Relaxed structures: Fm-3m LaSe(100) on P6/mmm TiB2(0001)

5 cells of LaSe(100) on 12 of TiB2(0001), with [001] along [11-20]; the film is strained by +3.4% and −0.5% in the plane and −0.2% along its normal. The learned potential PET-MAD placed the film on the substrate, for up to three pairs of terminations. DFT then relaxed up to 6 Å on each side of the interface, with the rest of the substrate held and the rest of the film rigid, and the same atoms of each slab alone.

The interface (96 B, 20 La, 20 Se and 48 Ti atoms), relaxed in r2SCAN+rVV10:
184
Lattice="6.0529 0 0 -3.0264 15.7258 0 0 0 38.4" pbc="T T F"
Ti 3.024 0 7.467
Ti 6.05 0 7.467
Ti 1.511 2.621 7.467
Ti 4.537 2.621 7.467
Ti -0.003 5.242 7.467
Ti 3.024 5.242 7.467
Ti 1.511 7.863 7.467
Ti 4.537 7.863 7.467
Ti -0.003 10.484 7.467
Ti 3.024 10.484 7.467
Ti -1.516 13.105 7.467
Ti 1.511 13.105 7.467
B 1.511 0.873 9.039
B 4.537 0.873 9.039
B -0.002 1.746 9.039
B 3.024 1.746 9.039
B -0.002 3.494 9.039
B 3.024 3.494 9.039
B 1.511 4.367 9.039
B 4.537 4.367 9.039
B 1.511 6.115 9.039
B 4.537 6.115 9.039
B -0.002 6.988 9.039
B 3.024 6.988 9.039
B -0.002 8.736 9.039
B 3.024 8.736 9.039
B -1.516 9.609 9.039
B 1.511 9.609 9.039
B -1.515 11.357 9.039
B 1.511 11.357 9.039
B -0.002 12.23 9.039
B 3.024 12.23 9.039
B -0.002 13.978 9.039
B 3.024 13.978 9.039
B -1.516 14.851 9.039
B 1.511 14.851 9.039
Ti 3.026 0 10.668
Ti 6.052 0 10.668
Ti 1.512 2.621 10.668
Ti 4.539 2.621 10.668
Ti -0.001 5.242 10.668
Ti 3.026 5.242 10.668
Ti 1.512 7.863 10.668
Ti 4.539 7.863 10.668
Ti -0.001 10.484 10.668
Ti 3.026 10.484 10.668
Ti -1.514 13.105 10.668
Ti 1.512 13.105 10.668
B 1.513 0.874 12.261
B 4.54 0.874 12.261
B 0 1.747 12.261
B 3.026 1.747 12.261
B 0 3.495 12.261
B 3.026 3.495 12.261
B 1.513 4.368 12.261
B 4.54 4.368 12.261
B 1.513 6.116 12.261
B 4.54 6.116 12.261
B 0 6.989 12.261
B 3.026 6.989 12.261
B 0 8.736 12.261
B 3.026 8.736 12.261
B -1.513 9.61 12.261
B 1.513 9.61 12.261
B -1.513 11.357 12.261
B 1.513 11.357 12.261
B 0 12.231 12.261
B 3.026 12.231 12.261
B 0 13.979 12.261
B 3.026 13.979 12.261
B -1.513 14.852 12.261
B 1.513 14.852 12.261
Ti 0 0 13.871
Ti 3.026 0 13.871
Ti 1.513 2.621 13.871
Ti 4.54 2.621 13.871
Ti 0 5.242 13.871
Ti 3.026 5.242 13.871
Ti -1.513 7.863 13.871
Ti 1.513 7.863 13.871
Ti 0 10.484 13.871
Ti 3.026 10.484 13.871
Ti -1.513 13.105 13.871
Ti 1.513 13.105 13.871
B 1.515 0.877 15.476
B 4.541 0.876 15.477
B 3.029 1.75 15.479
B 0.002 1.75 15.481
B 0.004 3.497 15.487
B 3.03 3.496 15.489
B 1.515 4.368 15.491
B 4.542 4.369 15.49
B 1.516 6.116 15.491
B 4.543 6.115 15.49
B 0.003 6.987 15.487
B 3.03 6.988 15.489
B 0.003 8.734 15.481
B 3.029 8.734 15.479
B -1.512 9.608 15.477
B 1.515 9.607 15.476
B -1.512 11.355 15.463
B 1.513 11.355 15.465
B 0 12.229 15.46
B 3.027 12.23 15.466
B 0.001 13.98 15.466
B 3.027 13.981 15.46
B -1.514 14.855 15.465
B 1.514 14.854 15.463
Ti 1.518 2.617 17.107
Ti 4.553 2.615 17.108
Ti 0.008 5.242 17.121
Ti 3.027 5.242 17.123
Ti -1.5 7.868 17.108
Ti 1.518 7.867 17.107
Ti -0.001 10.486 17.082
Ti 3.023 10.49 17.084
Ti -1.509 13.11 17.053
Ti 1.517 13.099 17.053
Ti -0.003 15.72 17.084
Ti 3.025 15.724 17.081
B 3.042 1.73 18.6
B 3.043 8.754 18.6
B -1.525 11.374 18.577
B 1.509 11.374 18.62
B 0.005 12.246 18.577
B 3.031 12.241 18.624
B 0.005 13.969 18.624
B 3.032 13.963 18.577
B -1.518 14.835 18.62
B 1.5 14.836 18.576
B 1.512 0.851 18.685
B 4.54 0.852 18.678
B 0.01 1.718 18.699
B 0.013 3.485 18.699
B 3.039 3.479 18.656
B 1.519 4.356 18.732
B 4.539 4.361 18.669
B 1.52 6.128 18.732
B 4.539 6.123 18.669
B 0.012 6.999 18.698
B 3.039 7.004 18.656
B 0.011 8.765 18.699
B -1.513 9.632 18.677
B 1.512 9.633 18.685
La -0.349 11.115 20.942
La 2.676 15.097 20.94
La 2.385 2.306 21.044
La -0.37 5.242 20.983
La 2.385 8.178 21.045
Se 5.466 2.274 21.95
Se 2.616 5.242 21.921
Se -0.588 8.212 21.948
Se 2.638 11.282 21.86
Se -0.388 14.926 21.859
Se 2.574 2.115 24.749
Se 2.573 8.367 24.749
Se -0.422 11.53 24.707
La 2.603 11.512 24.737
La -0.424 14.696 24.737
Se 2.604 14.678 24.707
La 5.605 2.105 24.834
Se -0.432 5.241 24.755
La 2.593 5.241 24.821
La -0.449 8.378 24.833
Se 5.617 2.095 27.82
Se 2.591 5.24 27.82
Se -0.435 8.385 27.82
Se 2.591 11.53 27.82
Se -0.435 14.675 27.82
La 2.592 2.097 27.861
La -0.435 5.242 27.861
La 2.592 8.387 27.861
La -0.435 11.533 27.861
La 2.592 14.678 27.861
La 5.615 2.097 30.706
La 2.588 5.242 30.706
La -0.438 8.388 30.706
La 2.588 11.533 30.706
La -0.438 14.678 30.706
Se 2.59 2.097 30.995
Se -0.436 5.242 30.995
Se 2.59 8.388 30.995
Se -0.436 11.533 30.995
Se 2.59 14.678 30.995

The strained slab of Fm-3m LaSe(100) alone (20 La and 20 Se atoms), relaxed in r2SCAN+rVV10:
40
Lattice="6.0529 0 0 -3.0264 15.7258 0 0 0 22.4" pbc="T T F"
Se -0.382 2.103 6.506
Se 2.644 5.25 6.507
Se -0.383 8.393 6.507
Se 2.644 11.54 6.507
Se -0.383 14.684 6.507
La 2.644 2.105 6.816
La -0.383 5.247 6.816
La 2.644 8.395 6.816
La -0.382 11.538 6.816
La 2.644 14.684 6.816
La -0.382 2.102 9.636
La 2.645 5.244 9.636
La -0.381 8.392 9.637
La 2.645 11.535 9.637
La -0.381 14.681 9.637
Se 2.645 2.1 9.724
Se -0.381 5.247 9.724
Se 2.645 8.39 9.724
Se -0.381 11.537 9.724
Se 2.646 14.681 9.724
Se -0.381 2.096 12.684
La 2.646 2.099 12.725
La -0.38 5.244 12.725
Se 2.645 5.242 12.684
Se -0.381 8.387 12.684
La 2.646 8.389 12.725
La -0.38 11.534 12.725
Se 2.645 11.532 12.684
Se -0.381 14.677 12.684
La 2.646 14.679 12.725
La -0.384 2.099 15.571
La 2.643 5.244 15.571
La -0.384 8.389 15.571
La 2.643 11.534 15.571
La -0.384 14.68 15.571
Se 2.644 2.099 15.859
Se -0.382 5.244 15.859
Se 2.644 8.389 15.859
Se -0.382 11.534 15.859
Se 2.644 14.68 15.859

The interface (96 B, 20 La, 20 Se and 48 Ti atoms), relaxed in r2SCAN+rVV10:
184
Lattice="6.0529 0 0 -3.0264 15.7258 0 0 0 36" pbc="T T F"
B 1.51 0.871 6.526
B 4.537 0.871 6.526
B -0.001 1.745 6.526
B 3.025 1.745 6.526
B -0.003 3.492 6.526
B 3.023 3.492 6.526
B 1.512 4.366 6.526
B 4.538 4.366 6.526
B 1.51 6.113 6.526
B 4.537 6.113 6.526
B -0.001 6.987 6.526
B 3.025 6.987 6.526
B -0.003 8.734 6.526
B 3.023 8.734 6.526
B -1.514 9.608 6.526
B 1.512 9.608 6.526
B -1.516 11.355 6.526
B 1.51 11.355 6.526
B -0.001 12.229 6.526
B 3.025 12.229 6.526
B -0.003 13.976 6.526
B 3.023 13.976 6.526
B -1.514 14.85 6.526
B 1.512 14.85 6.526
Ti 1.512 2.619 8.022
Ti 4.538 2.619 8.022
Ti -0.001 5.24 8.022
Ti 3.025 5.24 8.022
Ti 1.512 7.861 8.022
Ti 4.538 7.861 8.022
Ti -0.001 10.482 8.022
Ti 3.025 10.482 8.022
Ti -1.515 13.103 8.022
Ti 1.512 13.103 8.022
Ti -0.002 15.724 8.022
Ti 3.025 15.724 8.022
B 1.513 0.873 9.659
B 4.539 0.873 9.659
B 0 1.746 9.66
B 3.026 1.746 9.66
B 0 3.494 9.659
B 3.026 3.494 9.659
B 1.513 4.367 9.66
B 4.54 4.367 9.66
B 1.513 6.115 9.659
B 4.539 6.115 9.659
B 0 6.988 9.66
B 3.026 6.988 9.66
B 0 8.736 9.659
B 3.026 8.736 9.659
B -1.513 9.609 9.66
B 1.513 9.609 9.66
B -1.514 11.357 9.659
B 1.513 11.357 9.659
B 0 12.23 9.66
B 3.026 12.23 9.66
B 0 13.978 9.659
B 3.026 13.978 9.659
B -1.513 14.851 9.66
B 1.513 14.851 9.66
Ti 0 0 11.261
Ti 3.026 0 11.261
Ti 1.513 2.621 11.261
Ti 4.54 2.621 11.261
Ti 0 5.242 11.261
Ti 3.026 5.242 11.261
Ti -1.513 7.863 11.261
Ti 1.513 7.863 11.261
Ti 0 10.484 11.261
Ti 3.026 10.484 11.261
Ti -1.513 13.105 11.261
Ti 1.513 13.105 11.261
B 1.513 0.874 12.87
B 4.54 0.874 12.87
B 0 1.747 12.87
B 3.026 1.747 12.87
B 0 3.495 12.87
B 3.026 3.495 12.87
B 1.513 4.368 12.87
B 4.54 4.368 12.87
B 1.513 6.116 12.87
B 4.54 6.116 12.87
B 0 6.989 12.87
B 3.026 6.989 12.87
B 0 8.736 12.87
B 3.026 8.736 12.87
B -1.513 9.61 12.87
B 1.513 9.61 12.87
B -1.513 11.357 12.87
B 1.513 11.357 12.87
B 0 12.231 12.87
B 3.026 12.231 12.87
B 0 13.979 12.87
B 3.026 13.979 12.87
B -1.513 14.852 12.87
B 1.513 14.852 12.87
Ti 1.509 2.621 14.474
Ti 4.543 2.621 14.474
Ti 0 5.242 14.474
Ti 3.026 5.242 14.469
Ti -1.509 7.863 14.473
Ti 1.509 7.862 14.473
Ti 0 10.492 14.48
Ti 3.026 10.486 14.48
Ti -1.513 13.104 14.492
Ti 1.514 13.104 14.492
Ti 0.001 15.723 14.479
Ti 3.026 15.718 14.48
B 1.509 0.875 16.095
B 4.545 0.875 16.093
B 0 1.752 16.087
B 3.026 1.753 16.084
B 0 3.498 16.103
B 3.027 3.497 16.083
B 1.5 4.369 16.095
B 4.553 4.369 16.096
B 1.5 6.114 16.095
B 4.553 6.114 16.094
B 0 6.985 16.102
B 3.026 6.986 16.082
B 0 8.731 16.086
B 3.027 8.73 16.082
B -1.509 9.608 16.095
B 1.509 9.608 16.094
B -1.511 11.362 16.116
B 1.511 11.363 16.116
B 0 12.233 16.126
B 3.026 12.235 16.12
B 0 13.974 16.118
B 3.027 13.976 16.127
B -1.516 14.847 16.115
B 1.516 14.846 16.115
Ti 3.026 5.243 17.529
Ti 3.028 0.035 17.579
Ti 1.518 2.621 17.629
Ti 4.535 2.619 17.63
Ti 1.517 7.863 17.627
Ti 4.534 7.861 17.627
Ti 3.027 10.441 17.584
Ti -0.001 0.007 17.654
Ti 0.001 10.48 17.653
Ti -1.513 13.105 17.719
Ti 1.513 13.105 17.722
Ti -0.001 5.243 17.79
Se 3.024 2.222 19.917
Se 3.024 8.293 19.905
Se -0.001 11.816 19.929
Se 3.027 14.414 19.936
La 3.026 5.256 20.088
La 3.025 11.319 20.338
La 0 14.92 20.32
La -0.004 2.081 20.385
Se 0 5.252 20.382
La -0.006 8.429 20.381
La 3.026 2.05 23.136
La 3.027 8.454 23.132
Se 3.026 5.253 23.166
La -0.001 11.478 23.199
La 3.027 14.749 23.195
Se -0.001 2.144 23.349
La -0.001 5.252 23.268
Se 0 8.356 23.348
Se 3.026 11.61 23.282
Se 0 14.618 23.273
Se 3.025 2.103 26.249
Se -0.001 5.248 26.249
Se 3.025 8.394 26.249
Se -0.001 11.539 26.249
Se 3.025 14.684 26.249
La -0.001 2.106 26.29
La 3.026 5.251 26.29
La -0.001 8.396 26.29
La 3.026 11.541 26.29
La -0.001 14.686 26.29
La 3.023 2.106 29.136
La -0.004 5.251 29.136
La 3.022 8.396 29.136
La -0.004 11.541 29.136
La 3.022 14.687 29.136
Se -0.002 2.106 29.424
Se 3.024 5.251 29.424
Se -0.002 8.396 29.424
Se 3.024 11.541 29.424
Se -0.002 14.687 29.424
